Relaxed crystal structures

NaNiO2 (Imma), relaxed in r2SCAN+U:
{"group": "Imma", "cell": {"a": 5.957, "b": 6.074, "c": 8.577}, "sites": [["Na", "4a", 0, 0, 0], ["Na", "4d", 0.25, 0.25, 0.75], ["Ni", "4b", 0, 0, 0.5], ["Ni", "4c", 0.25, 0.25, 0.25], ["O", "8h", 0, 0.0402, 0.2574], ["O", "8i", 0.2233, 0.25, 0.4727]]}

NaNi2SbO6 (R3), relaxed in r2SCAN+U:
{"group": "R3", "cell": {"a": 5.073, "c": 14.233}, "sites": [["Na", "3a", 0, 0, 0.642], ["Ni", "3a", 0, 0, 0.3615], ["Ni", "3a", 0, 0, 0.8474], ["Sb", "3a", 0, 0, 0.1603], ["O", "9b", 0.3268, 0.0649, 0.2513], ["O", "9b", 0.6951, 1.0049, 0.7659]]}

NiSbO4 (I41md), relaxed in r2SCAN+U:
{"group": "I4_1md", "cell": {"a": 6.503, "c": 6.025}, "sites": [["Ni", "4a", 0, 0, 0], ["Sb", "4a", 0, 0, 0.5072], ["O", "8b", 0, 0.3078, 0.0092], ["O", "8b", 0, 0.3077, 0.5029]]}

Ni3SbO6 (P1), relaxed in r2SCAN+U:
{"group": "P1", "cell": {"a": 5.528, "b": 5.417, "c": 5.453, "alpha": 55.45, "beta": 54.4, "gamma": 55.86}, "sites": [["Ni", "1a", 0.352, 0.352, 0.352], ["Ni", "1a", 0.6449, 0.646, 0.644], ["Ni", "1a", 0.8453, 0.8436, 0.8448], ["Sb", "1a", 0.1544, 0.1554, 0.1453], ["O", "1a", 0.5562, 0.9483, 0.2308], ["O", "1a", 0.2401, 0.5517, 0.956], ["O", "1a", 0.9462, 0.2282, 0.5628], ["O", "1a", 0.4348, 0.0538, 0.7548], ["O", "1a", 0.7615, 0.4485, 0.0553], ["O", "1a", 0.0495, 0.7601, 0.4499]]}

NaNi3O5 (P21/m), relaxed in r2SCAN+U:
{"group": "P2_1/m", "cell": {"a": 2.976, "b": 11.853, "c": 5.047, "beta": 105.5}, "sites": [["Na", "2e", 0.4305, 0.25, 0.9383], ["Ni", "2a", 0, 0, 0], ["Ni", "4f", 0.3147, 0.6093, 0.564], ["O", "2e", 0.7706, 0.25, 0.5918], ["O", "4f", 0.0434, 0.1352, 0.1894], ["O", "4f", 0.4204, 0.0414, 0.7245]]}

Na2Ni3O6 (C2/m), relaxed in r2SCAN+U:
{"group": "C2/m", "cell": {"a": 5.103, "b": 8.361, "c": 5.684, "beta": 109.01}, "sites": [["Na", "4g", 0, 0.3282, 0], ["Ni", "4h", 0, 0.1668, 0.5], ["Ni", "2d", 0, 0.5, 0.5], ["O", "4i", 0.2408, 0, 0.6764], ["O", "8j", 0.21, 0.3336, 0.6899]]}
